Relaxed point defects in B3N3H2C4 (R3m)

Each is one defect in a periodic cell, named by the atoms that it adds and removes. Nearby atoms may have rearranged, and its site needn't be the most stable one. Unless it was free, the lattice is the bulk crystal's, which may come from another functional.

C in place of one H atom (B36C49H23N36, charge -1), loosely relaxed in r2SCAN+rVV10:
144
Lattice="7.5196 4.3415 0 7.5196 -4.3415 0 3.7598 -0.7236 -16.5244" pbc="T T T"
B 10.017 -4.354 -13.27
N 8.764 -3.629 -13.267
N 11.271 -3.629 -13.266
B 6.257 -2.183 -13.269
B 8.764 -2.184 -13.269
B 11.27 -2.184 -13.269
B 13.777 -2.183 -13.27
N 5.004 -1.459 -13.266
N 7.511 -1.459 -13.267
N 10.017 -1.458 -13.266
N 12.523 -1.458 -13.266
N 15.031 -1.459 -13.267
B 5.005 -0.013 -13.27
B 7.51 -0.013 -13.27
B 10.017 -0.012 -13.269
B 12.524 -0.013 -13.269
B 15.03 -0.013 -13.269
N 6.257 0.713 -13.267
N 8.763 0.712 -13.268
N 11.271 0.712 -13.266
N 13.778 0.713 -13.266
B 8.764 2.158 -13.27
B 11.27 2.157 -13.269
N 10.018 2.884 -13.267
H 7.293 -2.773 -10.608
H 9.815 -2.774 -10.6
H 12.289 -2.756 -10.59
H 3.534 -0.568 -10.597
H 6.034 -0.591 -10.61
H 8.545 -0.595 -10.613
H 11.069 -0.605 -10.598
H 13.532 -0.609 -10.594
H 16.067 -0.593 -10.608
H 7.287 1.577 -10.609
H 9.806 1.576 -10.607
H 12.306 1.571 -10.607
C 7.293 -2.769 -9.5
C 9.8 -2.764 -9.492
C 12.3 -2.765 -9.482
C 3.533 -0.589 -9.489
C 6.037 -0.593 -9.502
C 8.544 -0.596 -9.505
C 11.053 -0.599 -9.491
C 13.551 -0.598 -9.487
C 16.063 -0.596 -9.501
C 7.29 1.575 -9.501
C 9.8 1.578 -9.499
C 12.303 1.574 -9.499
C 8.548 -3.49 -9.009
C 11.049 -3.48 -8.986
C 4.786 -1.318 -9.012
C 7.29 -1.318 -9.016
C 9.798 -1.317 -9.009
C 12.297 -1.323 -8.984
C 14.809 -1.318 -9.011
C 6.038 0.854 -9.008
C 8.545 0.853 -9.016
C 11.052 0.851 -9.009
C 13.557 0.853 -9.009
C 9.799 3.027 -9.01
C 8.545 -3.487 -7.455
C 4.786 -1.319 -7.459
C 7.29 -1.317 -7.461
C 9.786 -1.309 -7.459
C 14.813 -1.317 -7.458
C 6.039 0.853 -7.454
C 8.543 0.855 -7.461
C 11.052 0.853 -7.454
C 13.56 0.855 -7.455
C 9.797 3.022 -7.455
C 11.054 -3.494 -7.428
C 12.309 -1.317 -7.425
C 9.796 -4.216 -6.961
C 6.039 -2.039 -6.97
C 8.539 -2.036 -6.973
C 13.568 -2.042 -6.958
C 4.793 0.122 -6.96
C 7.292 0.131 -6.97
C 9.792 0.135 -6.973
C 12.309 0.136 -6.957
C 14.812 0.131 -6.967
C 8.544 2.301 -6.969
C 11.052 2.301 -6.968
C 11.024 -2.022 -6.87
H 6.04 -2.036 -5.866
H 8.559 -2.028 -5.871
H 2.274 0.118 -5.855
H 4.804 0.13 -5.861
H 7.297 0.129 -5.867
H 9.794 0.118 -5.871
H 12.316 0.143 -5.852
H 14.815 0.129 -5.863
H 6.05 2.286 -5.859
H 8.545 2.298 -5.865
H 11.055 2.304 -5.864
C 11.108 -2.129 -5.406
B 10.491 -1.833 -3.947
N 9.17 -1.071 -3.594
B 7.945 -1.784 -3.402
N 11.703 -1.051 -3.379
B 9.172 0.347 -3.411
N 2.899 1.074 -3.37
N 10.428 1.096 -3.363
N 7.924 -3.242 -3.343
B 12.928 -1.791 -3.305
N 6.676 -1.071 -3.271
B 1.667 0.375 -3.314
B 4.149 0.377 -3.302
B 6.66 0.376 -3.26
B 11.688 0.367 -3.327
B 14.198 0.377 -3.277
N 7.923 1.092 -3.274
N 12.943 1.103 -3.253
B 10.428 2.535 -3.282
B 5.424 -1.795 -3.249
N 4.166 -1.079 -3.246
N 5.417 1.096 -3.237
B 7.924 2.536 -3.247
N 6.675 3.269 -3.245
N 9.174 3.26 -3.247
B 11.511 -0.754 -0.06
B 2.739 1.419 -0.066
B 5.245 1.418 -0.052
N 6.499 -3.649 -0.032
B 5.246 -2.924 -0.045
B 7.753 -2.923 -0.049
N 2.739 -1.479 -0.029
N 5.245 -1.478 -0.029
N 7.752 -1.478 -0.032
N 10.258 -1.478 -0.042
B 1.487 -0.752 -0.045
B 3.992 -0.752 -0.047
B 6.499 -0.753 -0.041
B 9.007 -0.754 -0.049
N 1.486 0.693 -0.04
N 3.992 0.693 -0.041
N 6.499 0.693 -0.024
N 9.005 0.692 -0.026
N 11.512 0.693 -0.037
B 7.752 1.418 -0.037
B 10.258 1.417 -0.043
N 5.245 2.864 -0.039
N 7.752 2.864 -0.027
B 6.499 3.588 -0.046

C in place of one B atom (B35C49H24N36, charge +1), loosely relaxed in r2SCAN+rVV10:
144
Lattice="7.5196 4.3415 0 7.5196 -4.3415 0 3.7598 -0.7236 -16.5244" pbc="T T T"
B 10.005 -4.426 -13.276
N 8.76 -3.724 -13.274
N 11.281 -3.647 -13.271
B 6.265 -2.273 -13.275
B 8.773 -2.297 -13.269
C 11.273 -2.275 -13.271
B 13.784 -2.296 -13.27
N 7.537 -1.555 -13.273
N 10.086 -1.584 -13.266
N 12.467 -1.592 -13.268
N 15.022 -1.556 -13.274
N 5.008 -1.531 -13.279
B 5.032 -0.091 -13.276
B 7.536 -0.111 -13.273
B 10.046 -0.094 -13.265
B 12.51 -0.102 -13.266
B 15.018 -0.112 -13.273
N 6.274 0.619 -13.275
N 8.789 0.613 -13.273
N 11.281 0.628 -13.27
N 13.765 0.612 -13.273
B 8.774 2.07 -13.275
B 11.277 2.083 -13.276
N 10.03 2.817 -13.278
H 7.519 -2.904 -10.645
H 10.023 -2.905 -10.645
H 12.535 -2.905 -10.644
H 3.76 -0.734 -10.645
H 6.266 -0.733 -10.645
H 8.772 -0.733 -10.645
H 11.279 -0.731 -10.644
H 13.786 -0.733 -10.644
H 16.292 -0.733 -10.645
H 7.52 1.438 -10.644
H 10.026 1.438 -10.644
H 12.533 1.437 -10.644
C 7.52 -2.904 -9.535
C 10.026 -2.905 -9.534
C 12.533 -2.904 -9.533
C 3.76 -0.734 -9.534
C 6.266 -0.734 -9.535
C 8.773 -0.734 -9.534
C 11.279 -0.733 -9.533
C 13.786 -0.733 -9.534
C 16.293 -0.733 -9.535
C 7.519 1.437 -9.534
C 10.026 1.437 -9.535
C 12.533 1.437 -9.534
C 8.773 -3.627 -9.048
C 11.279 -3.627 -9.049
C 5.013 -1.456 -9.048
C 7.519 -1.456 -9.048
C 10.026 -1.456 -9.048
C 12.533 -1.456 -9.048
C 15.04 -1.456 -9.049
C 6.267 0.714 -9.048
C 8.773 0.715 -9.049
C 11.279 0.715 -9.048
C 13.786 0.715 -9.048
C 10.026 2.886 -9.048
C 8.773 -3.626 -7.492
C 5.013 -1.455 -7.492
C 7.52 -1.455 -7.492
C 10.026 -1.455 -7.492
C 12.533 -1.456 -7.492
C 3.76 0.716 -7.492
C 6.267 0.716 -7.492
C 8.773 0.715 -7.492
C 11.28 0.715 -7.492
C 13.786 0.715 -7.492
C 7.52 2.886 -7.492
C 10.026 2.886 -7.492
C 6.267 -2.178 -7.005
C 8.773 -2.178 -7.005
C 11.28 -2.178 -7.005
C 2.507 -0.007 -7.005
C 5.014 -0.007 -7.005
C 7.52 -0.007 -7.005
C 10.027 -0.007 -7.005
C 12.533 -0.007 -7.005
C 15.04 -0.007 -7.005
C 6.267 2.164 -7.004
C 8.773 2.164 -7.005
C 11.28 2.164 -7.005
H 6.267 -2.178 -5.9
H 8.774 -2.178 -5.899
H 11.28 -2.178 -5.899
H 2.507 -0.007 -5.899
H 5.013 -0.008 -5.9
H 7.52 -0.007 -5.899
H 10.027 -0.007 -5.899
H 12.533 -0.007 -5.899
H 15.04 -0.007 -5.899
H 6.267 2.164 -5.899
H 8.773 2.164 -5.899
H 11.28 2.164 -5.899
B 8.767 -3.628 -3.264
N 7.514 -2.902 -3.258
N 10.02 -2.902 -3.259
B 5.006 -1.457 -3.265
B 7.514 -1.457 -3.263
B 10.022 -1.457 -3.265
B 12.527 -1.458 -3.265
N 3.754 -0.731 -3.26
N 6.261 -0.733 -3.259
N 8.768 -0.732 -3.259
N 11.275 -0.731 -3.26
N 13.78 -0.732 -3.259
B 3.754 0.714 -3.265
B 6.261 0.713 -3.265
B 8.767 0.713 -3.265
B 11.274 0.714 -3.265
B 13.78 0.713 -3.264
N 5.008 1.438 -3.26
N 7.514 1.438 -3.26
N 10.02 1.439 -3.26
N 12.528 1.439 -3.259
B 7.513 2.884 -3.265
B 10.02 2.884 -3.265
N 8.767 3.61 -3.259
N 6.274 -3.508 -0.009
N 8.779 -3.508 -0.009
B 5.021 -2.781 -0.021
B 7.527 -2.783 -0.039
B 10.033 -2.781 -0.021
N 2.514 -1.337 -0.003
N 5.02 -1.335 -0.004
N 7.527 -1.337 -0.023
N 10.033 -1.335 -0.005
N 12.54 -1.337 -0.003
B 1.261 -0.612 -0.021
B 3.766 -0.61 -0.016
B 6.274 -0.611 -0.032
B 8.78 -0.611 -0.032
B 11.288 -0.611 -0.016
B 13.793 -0.612 -0.02
N 3.766 0.835 -0.002
N 6.274 0.835 -0.01
N 8.781 0.834 -0.009
N 11.288 0.835 -0.002
B 5.02 1.559 -0.018
B 7.528 1.56 -0.025
B 10.035 1.559 -0.018
N 7.527 3.005 -0.009

C in place of one B atom (B35C49H24N36, charge -1), loosely relaxed in r2SCAN+rVV10:
144
Lattice="7.5196 4.3415 0 7.5196 -4.3415 0 3.7598 -0.7236 -16.5244" pbc="T T T"
B 10.436 -4.099 -16.457
N 10.424 -2.651 -16.48
N 12.946 -2.669 -16.481
B 11.691 -1.93 -16.483
B 14.197 -1.931 -16.456
N 11.7 -0.474 -16.48
N 16.693 -0.476 -16.48
B 10.437 0.241 -16.46
N 7.927 1.674 -16.482
N 10.45 1.69 -16.479
B 9.184 2.411 -16.483
B 9.159 -1.927 -16.389
N 4.164 -0.482 -16.424
N 9.186 -0.48 -16.43
N 14.197 -0.488 -16.416
B 5.433 0.217 -16.39
B 7.918 0.218 -16.392
B 12.957 0.261 -16.385
B 15.437 0.261 -16.383
B 11.716 2.412 -16.386
N 7.901 -2.636 -16.274
N 6.676 -0.518 -16.28
N 12.975 1.705 -16.27
C 6.679 -1.93 -15.767
B 6.672 -1.934 -14.011
N 5.403 -1.199 -13.539
N 7.944 -1.201 -13.544
N 14.194 0.943 -13.534
B 9.166 -1.922 -13.366
B 5.416 0.22 -13.366
B 7.93 0.218 -13.369
B 12.959 0.245 -13.359
B 15.429 0.243 -13.361
B 11.702 2.42 -13.361
B 10.425 -4.101 -13.267
N 9.178 -3.379 -13.323
B 14.191 -1.942 -13.268
B 10.441 0.243 -13.267
N 6.673 0.96 -13.33
N 11.689 0.963 -13.319
N 11.685 -3.38 -13.244
B 11.685 -1.933 -13.233
N 10.433 -1.206 -13.248
N 12.939 -1.209 -13.241
N 15.444 -1.211 -13.242
N 9.18 0.961 -13.248
B 9.179 2.408 -13.233
N 10.433 3.133 -13.243
H 7.55 -2.867 -10.666
H 10.06 -2.869 -10.663
H 12.567 -2.87 -10.662
H 3.795 -0.7 -10.662
H 6.301 -0.703 -10.666
H 8.807 -0.699 -10.664
H 11.314 -0.697 -10.661
H 13.819 -0.698 -10.662
H 16.326 -0.698 -10.662
H 7.554 1.471 -10.663
H 10.062 1.472 -10.661
H 12.568 1.473 -10.663
C 7.554 -2.869 -9.561
C 10.061 -2.87 -9.558
C 12.568 -2.869 -9.558
C 3.795 -0.699 -9.558
C 6.301 -0.699 -9.561
C 8.808 -0.699 -9.559
C 11.315 -0.698 -9.557
C 13.821 -0.698 -9.558
C 16.328 -0.698 -9.558
C 7.555 1.472 -9.558
C 10.062 1.472 -9.557
C 12.568 1.472 -9.559
C 8.807 -3.591 -9.07
C 11.315 -3.592 -9.069
C 5.049 -1.421 -9.069
C 7.554 -1.421 -9.07
C 10.061 -1.421 -9.069
C 12.568 -1.421 -9.068
C 15.075 -1.421 -9.069
C 6.302 0.749 -9.07
C 8.808 0.75 -9.069
C 11.315 0.75 -9.068
C 13.821 0.75 -9.069
C 10.062 2.921 -9.068
C 8.808 -3.591 -7.514
C 5.048 -1.42 -7.514
C 7.555 -1.42 -7.515
C 10.061 -1.42 -7.514
C 12.568 -1.421 -7.513
C 3.795 0.75 -7.514
C 6.301 0.75 -7.515
C 8.808 0.75 -7.514
C 11.315 0.751 -7.513
C 13.821 0.751 -7.514
C 7.555 2.921 -7.514
C 10.061 2.922 -7.513
C 6.302 -2.142 -7.026
C 8.808 -2.143 -7.026
C 11.315 -2.143 -7.025
C 2.542 0.028 -7.024
C 5.048 0.028 -7.025
C 7.555 0.028 -7.026
C 10.062 0.028 -7.025
C 12.568 0.028 -7.025
C 15.075 0.028 -7.025
C 6.302 2.199 -7.025
C 8.808 2.199 -7.024
C 11.315 2.199 -7.024
H 6.302 -2.143 -5.919
H 8.807 -2.143 -5.919
H 11.314 -2.143 -5.918
H 2.541 0.028 -5.917
H 5.048 0.027 -5.918
H 7.554 0.027 -5.919
H 10.061 0.027 -5.918
H 12.568 0.028 -5.918
H 15.075 0.028 -5.918
H 6.302 2.197 -5.918
H 8.808 2.198 -5.918
H 11.314 2.199 -5.917
B 6.597 -3.454 -3.217
B 9.103 -3.454 -3.212
N 5.344 -2.728 -3.22
N 7.85 -2.728 -3.225
N 10.357 -2.728 -3.219
B 2.836 -1.282 -3.196
B 5.342 -1.282 -3.211
B 7.851 -1.283 -3.22
B 10.358 -1.283 -3.218
B 12.863 -1.283 -3.22
N 1.583 -0.557 -3.214
N 4.09 -0.557 -3.211
N 6.597 -0.559 -3.222
N 9.105 -0.558 -3.226
N 11.611 -0.556 -3.226
N 14.116 -0.558 -3.226
B 4.091 0.888 -3.21
B 6.597 0.886 -3.217
B 9.103 0.888 -3.214
B 11.609 0.889 -3.213
N 5.345 1.613 -3.222
N 7.85 1.613 -3.222
N 10.356 1.614 -3.214
B 7.85 3.058 -3.214

H in place of one C atom (B36C47H25N36, charge +1), loosely relaxed in r2SCAN+rVV10:
144
Lattice="7.5196 4.3415 0 7.5196 -4.3415 0 3.7598 -0.7236 -16.5244" pbc="T T T"
N 10.045 -4.243 -16.517
N 12.552 -4.243 -16.516
B 8.792 -3.518 -16.515
B 11.299 -3.518 -16.515
B 13.806 -3.518 -16.515
N 6.286 -2.072 -16.516
N 8.792 -2.072 -16.516
N 11.299 -2.073 -16.516
N 13.806 -2.072 -16.516
N 16.312 -2.072 -16.517
B 5.033 -1.347 -16.515
B 7.539 -1.347 -16.515
B 10.046 -1.347 -16.515
B 12.552 -1.348 -16.515
B 15.059 -1.347 -16.515
B 17.566 -1.347 -16.515
N 7.54 0.098 -16.516
N 10.046 0.098 -16.517
N 12.552 0.098 -16.516
N 15.059 0.098 -16.516
B 8.793 0.824 -16.515
B 11.299 0.823 -16.515
B 13.806 0.824 -16.515
N 11.299 2.269 -16.517
B 10.034 -4.351 -13.233
N 8.781 -3.626 -13.224
N 11.288 -3.625 -13.223
B 6.275 -2.179 -13.234
B 8.782 -2.18 -13.233
B 11.287 -2.18 -13.231
B 13.793 -2.181 -13.233
N 5.022 -1.455 -13.226
N 7.529 -1.455 -13.226
N 10.035 -1.454 -13.223
N 12.541 -1.454 -13.22
N 15.047 -1.455 -13.223
B 5.021 -0.009 -13.233
B 7.528 -0.009 -13.235
B 10.034 -0.008 -13.233
B 12.541 -0.008 -13.232
B 15.047 -0.009 -13.233
N 6.275 0.716 -13.225
N 8.781 0.716 -13.226
N 11.288 0.717 -13.224
N 13.795 0.716 -13.223
B 8.781 2.161 -13.234
B 11.288 2.163 -13.234
N 10.034 2.887 -13.226
H 7.55 -2.904 -10.633
H 10.064 -2.906 -10.584
H 12.507 -2.914 -10.604
H 3.759 -0.715 -10.62
H 6.272 -0.738 -10.634
H 8.773 -0.737 -10.638
H 11.279 -0.749 -10.618
H 13.769 -0.744 -10.647
H 16.309 -0.718 -10.63
H 7.501 1.44 -10.641
H 10.029 1.445 -10.637
H 12.531 1.423 -10.642
C 7.537 -2.903 -9.529
C 10.04 -2.903 -9.479
C 12.532 -2.917 -9.501
C 3.763 -0.737 -9.516
C 6.269 -0.742 -9.53
C 8.771 -0.73 -9.534
C 11.272 -0.731 -9.515
C 13.81 -0.722 -9.545
C 16.305 -0.728 -9.527
C 7.513 1.436 -9.537
C 10.022 1.439 -9.533
C 12.533 1.431 -9.538
C 8.783 -3.629 -9.018
C 11.29 -3.638 -8.986
C 5.019 -1.472 -9.04
C 7.524 -1.461 -9.035
C 12.52 -1.467 -9.025
C 15.041 -1.458 -9.046
C 10.021 -1.446 -9.012
C 6.266 0.704 -9.032
C 8.764 0.719 -9.047
C 11.278 0.713 -9.039
C 13.794 0.712 -9.049
C 10.027 2.88 -9.03
C 12.719 -1.351 -7.566
C 8.794 -3.625 -7.469
C 5.029 -1.505 -7.491
C 7.519 -1.464 -7.482
C 9.947 -1.36 -7.48
C 6.257 0.687 -7.483
C 8.742 0.74 -7.495
C 11.259 0.714 -7.49
C 13.817 0.713 -7.505
C 7.529 2.904 -7.502
C 10.015 2.872 -7.478
C 3.801 0.582 -7.445
C 6.267 -2.215 -6.994
C 8.768 -2.177 -6.97
H 10.865 -1.703 -7.033
C 5.04 -0.102 -6.98
C 2.504 -0.044 -6.959
C 7.511 -0.012 -6.993
C 9.973 0.044 -6.991
C 12.504 -0.036 -6.984
C 15.039 -0.014 -6.991
C 6.218 2.132 -6.975
C 11.278 2.142 -6.988
C 8.743 2.159 -6.993
H 11.45 -2.827 -6.938
H 6.266 -2.221 -5.89
H 8.759 -2.172 -5.867
H 2.486 -0.059 -5.857
H 5.061 -0.116 -5.876
H 12.552 -0.05 -5.884
H 7.518 -0.009 -5.888
H 15.029 -0.019 -5.887
H 9.97 0.051 -5.887
H 11.283 2.143 -5.884
H 6.231 2.181 -5.877
H 8.737 2.157 -5.889
B 8.756 -3.656 -3.273
N 7.503 -2.931 -3.281
N 10.009 -2.931 -3.289
B 4.995 -1.485 -3.27
B 7.504 -1.485 -3.27
B 10.011 -1.485 -3.281
B 12.515 -1.487 -3.285
N 3.743 -0.76 -3.28
N 6.25 -0.762 -3.279
N 8.758 -0.76 -3.282
N 11.265 -0.758 -3.297
N 13.769 -0.761 -3.294
B 3.742 0.685 -3.281
B 6.25 0.683 -3.275
B 8.757 0.685 -3.271
B 11.262 0.687 -3.276
B 13.77 0.685 -3.275
N 4.997 1.409 -3.296
N 7.503 1.41 -3.284
N 10.009 1.411 -3.28
N 12.517 1.41 -3.285
B 7.503 2.855 -3.274
B 10.009 2.857 -3.269
N 8.755 3.581 -3.28

H in place of one C atom (B36C47H25N36, charge +3), loosely relaxed in r2SCAN+rVV10:
144
Lattice="7.5196 4.3415 0 7.5196 -4.3415 0 3.7598 -0.7236 -16.5244" pbc="T T T"
N 10.023 -4.301 -16.512
N 12.529 -4.301 -16.511
B 8.77 -3.576 -16.51
B 11.276 -3.576 -16.511
B 13.782 -3.576 -16.51
N 6.263 -2.13 -16.509
N 8.769 -2.13 -16.511
N 11.276 -2.13 -16.513
N 13.783 -2.13 -16.511
N 16.289 -2.13 -16.51
B 5.01 -1.405 -16.51
B 7.516 -1.405 -16.51
B 10.022 -1.405 -16.511
B 12.529 -1.405 -16.511
B 15.036 -1.405 -16.509
B 17.542 -1.405 -16.51
N 7.516 0.041 -16.51
N 10.023 0.041 -16.511
N 12.529 0.04 -16.511
N 15.036 0.041 -16.509
B 8.77 0.766 -16.51
B 11.276 0.766 -16.51
B 13.782 0.765 -16.509
N 11.276 2.212 -16.51
B 10.031 -4.355 -13.196
N 8.778 -3.629 -13.167
N 11.284 -3.629 -13.181
B 6.27 -2.183 -13.188
B 8.78 -2.184 -13.188
B 11.286 -2.183 -13.196
B 13.79 -2.182 -13.196
N 5.018 -1.457 -13.165
N 7.526 -1.458 -13.157
N 10.032 -1.457 -13.165
N 12.538 -1.457 -13.18
N 15.044 -1.459 -13.181
B 5.016 -0.011 -13.196
B 7.524 -0.011 -13.188
B 10.032 -0.011 -13.195
B 12.538 -0.013 -13.196
B 15.044 -0.014 -13.196
N 6.271 0.713 -13.167
N 8.778 0.713 -13.165
N 11.285 0.713 -13.18
N 13.792 0.713 -13.166
B 8.778 2.159 -13.196
B 11.283 2.158 -13.195
N 10.031 2.884 -13.18
H 7.518 -3.068 -10.687
H 10.041 -2.913 -10.655
H 6.117 -0.623 -10.7
H 8.92 -0.623 -10.702
H 12.516 1.429 -10.654
H 7.517 1.475 -10.651
H 12.535 -2.889 -10.644
H 3.754 -0.73 -10.646
H 11.283 -0.729 -10.647
H 13.784 -0.719 -10.638
H 16.292 -0.72 -10.639
H 10.021 1.453 -10.646
C 7.518 -2.918 -9.576
C 10.035 -2.902 -9.552
C 6.243 -0.712 -9.591
C 8.794 -0.711 -9.593
C 12.522 1.44 -9.551
C 12.535 -2.895 -9.54
C 7.519 -1.442 -9.516
C 3.757 -0.728 -9.543
C 11.28 -0.727 -9.543
C 13.785 -0.722 -9.534
C 16.291 -0.723 -9.535
C 10.021 1.447 -9.542
C 7.518 1.457 -9.547
C 8.787 -3.611 -9.054
C 5.011 -1.463 -9.063
C 10.027 -1.463 -9.065
C 6.277 0.732 -9.052
C 8.759 0.732 -9.053
C 13.77 0.731 -9.054
C 11.286 -3.623 -9.048
C 12.532 -1.447 -9.045
C 15.038 -1.44 -9.038
C 11.27 0.72 -9.048
C 10.024 2.893 -9.045
C 8.754 -3.595 -7.502
C 5.032 -1.435 -7.511
C 10.004 -1.433 -7.513
C 12.532 -1.442 -7.499
C 3.768 0.715 -7.494
C 6.268 0.712 -7.5
C 8.769 0.708 -7.503
C 11.27 0.715 -7.495
C 13.804 0.746 -7.501
C 7.518 2.902 -7.485
C 10.024 2.899 -7.499
H 7.509 -1.068 -7.263
C 11.305 -2.199 -6.974
C 2.54 -0.014 -6.977
C 5.02 -0.005 -6.985
C 10.016 -0.004 -6.986
C 12.497 -0.014 -6.978
C 15.039 0.007 -6.971
C 7.516 0.06 -6.957
C 11.247 2.142 -6.974
C 6.266 2.167 -6.985
C 8.768 2.162 -6.986
C 6.031 -2.291 -6.908
C 9.011 -2.294 -6.906
H 11.299 -2.183 -5.873
H 2.532 -0.02 -5.875
H 5.022 -0.008 -5.883
H 7.519 0.035 -5.855
H 10.012 -0.008 -5.884
H 12.504 -0.019 -5.876
H 15.039 0.014 -5.869
H 6.257 2.159 -5.882
H 8.777 2.154 -5.883
H 11.254 2.158 -5.873
H 6.274 -2.146 -5.847
H 8.768 -2.147 -5.845
B 8.772 -3.638 -3.313
N 7.519 -2.912 -3.35
N 10.025 -2.912 -3.338
B 5.009 -1.466 -3.31
B 7.519 -1.466 -3.316
B 10.027 -1.466 -3.31
B 12.532 -1.467 -3.303
N 3.758 -0.741 -3.328
N 6.265 -0.743 -3.342
N 8.773 -0.742 -3.342
N 11.28 -0.74 -3.328
N 13.785 -0.741 -3.326
B 3.759 0.704 -3.307
B 6.265 0.704 -3.307
B 8.771 0.705 -3.307
B 11.277 0.705 -3.307
B 13.784 0.703 -3.313
N 5.013 1.429 -3.325
N 7.518 1.429 -3.326
N 10.024 1.43 -3.325
N 12.532 1.43 -3.338
B 7.518 2.874 -3.304
B 10.024 2.875 -3.303
N 8.771 3.6 -3.327

H in place of one C atom (B36C47H25N36, charge -1), loosely relaxed in r2SCAN+rVV10:
144
Lattice="7.5196 4.3415 0 7.5196 -4.3415 0 3.7598 -0.7236 -16.5244" pbc="T T T"
B 10.022 -4.366 -13.287
N 8.769 -3.641 -13.283
N 11.276 -3.641 -13.283
B 6.263 -2.195 -13.289
B 8.77 -2.195 -13.288
B 11.275 -2.196 -13.287
B 13.782 -2.195 -13.288
N 5.009 -1.47 -13.285
N 7.517 -1.471 -13.285
N 10.023 -1.47 -13.284
N 12.529 -1.47 -13.283
N 15.036 -1.471 -13.284
B 5.01 -0.025 -13.288
B 7.515 -0.025 -13.289
B 10.022 -0.024 -13.289
B 12.53 -0.024 -13.288
B 15.036 -0.025 -13.288
N 6.263 0.701 -13.283
N 8.769 0.7 -13.284
N 11.276 0.7 -13.285
N 13.783 0.701 -13.284
B 8.77 2.146 -13.289
B 11.276 2.146 -13.289
N 10.023 2.872 -13.284
H 8.755 -0.839 -10.652
H 11.277 -0.827 -10.669
H 13.8 -0.838 -10.651
H 10.009 1.331 -10.652
H 12.545 1.333 -10.651
H 7.543 -3.005 -10.633
H 10.045 -3.03 -10.613
H 12.511 -3.032 -10.612
H 3.76 -0.849 -10.634
H 6.278 -0.84 -10.629
H 16.279 -0.839 -10.63
H 7.494 1.333 -10.631
C 11.278 -0.834 -9.563
C 7.531 -3.011 -9.526
C 10.035 -3.019 -9.505
C 12.52 -3.021 -9.504
C 3.759 -0.85 -9.526
C 6.267 -0.844 -9.522
C 8.768 -0.839 -9.544
C 13.787 -0.838 -9.543
C 16.289 -0.845 -9.523
C 7.506 1.33 -9.524
C 10.017 1.328 -9.545
C 12.537 1.327 -9.544
C 11.277 0.61 -9.062
C 8.779 -3.739 -9.028
C 5.018 -1.577 -9.042
C 7.53 -1.566 -9.034
C 10.042 -1.556 -9.047
C 12.515 -1.557 -9.048
C 15.026 -1.566 -9.035
C 3.757 0.588 -9.005
C 6.258 0.603 -9.027
C 8.765 0.605 -9.05
C 13.793 0.607 -9.049
C 10.019 2.765 -9.044
C 8.794 -3.747 -7.477
C 5.032 -1.594 -7.49
C 7.55 -1.566 -7.479
C 10.026 -1.477 -7.543
C 12.531 -1.477 -7.544
C 3.759 0.477 -7.459
C 6.242 0.595 -7.476
C 8.757 0.611 -7.495
C 11.279 0.618 -7.506
C 13.799 0.61 -7.495
C 10.004 2.747 -7.491
C 7.489 2.775 -7.479
H 11.277 -2.893 -7.01
C 6.289 -2.31 -6.997
C 8.859 -2.297 -6.985
C 2.496 -0.183 -6.988
C 5.022 -0.183 -6.985
C 7.521 -0.119 -6.992
C 10.036 -0.107 -7.015
C 12.52 -0.11 -7.012
C 15.035 -0.119 -6.993
C 6.178 2.047 -6.984
C 8.747 2.034 -6.997
C 11.278 2.038 -7.006
H 6.281 -2.314 -5.892
H 8.872 -2.282 -5.883
H 2.496 -0.185 -5.886
H 5.021 -0.183 -5.884
H 7.528 -0.113 -5.888
H 10.037 -0.12 -5.911
H 12.52 -0.123 -5.908
H 15.029 -0.113 -5.888
H 8.757 2.031 -5.892
H 11.276 2.033 -5.901
H 6.166 2.063 -5.882
H 3.754 1.11 -4.959
B 3.748 1.004 -3.727
B 4.981 -1.187 -3.262
N 3.747 -0.483 -3.331
B 10.031 3.155 -3.262
B 8.773 -3.351 -3.218
N 7.5 -2.638 -3.186
N 9.993 -2.629 -3.236
B 7.499 -1.191 -3.206
B 10.007 -1.21 -3.222
B 12.528 -1.212 -3.219
N 6.253 -0.469 -3.245
N 8.755 -0.466 -3.18
N 11.268 -0.472 -3.248
N 13.78 -0.467 -3.18
B 6.242 0.99 -3.216
B 8.762 0.977 -3.191
B 11.267 0.969 -3.227
B 13.773 0.976 -3.191
N 5.022 1.711 -3.231
N 7.515 1.703 -3.185
N 10.014 1.698 -3.209
N 12.52 1.698 -3.207
B 7.516 3.15 -3.205
N 8.761 3.874 -3.245
B 10.049 -2.691 -0.051
B 3.781 -0.516 -0.052
N 6.287 -3.415 -0.012
N 8.793 -3.415 -0.022
B 5.034 -2.689 -0.032
B 7.542 -2.69 -0.029
N 2.528 -1.244 -0.028
N 5.034 -1.244 -0.028
N 7.541 -1.244 -0.014
N 10.048 -1.244 -0.021
N 12.553 -1.244 -0.019
B 1.276 -0.518 -0.035
B 6.287 -0.518 -0.035
B 8.795 -0.52 -0.029
B 11.301 -0.52 -0.032
B 13.807 -0.52 -0.027
N 3.781 0.927 -0.028
N 6.288 0.927 -0.022
N 8.794 0.927 -0.012
N 11.301 0.927 -0.017
B 5.033 1.651 -0.05
B 7.54 1.652 -0.029
B 10.048 1.652 -0.033
N 7.541 3.098 -0.013
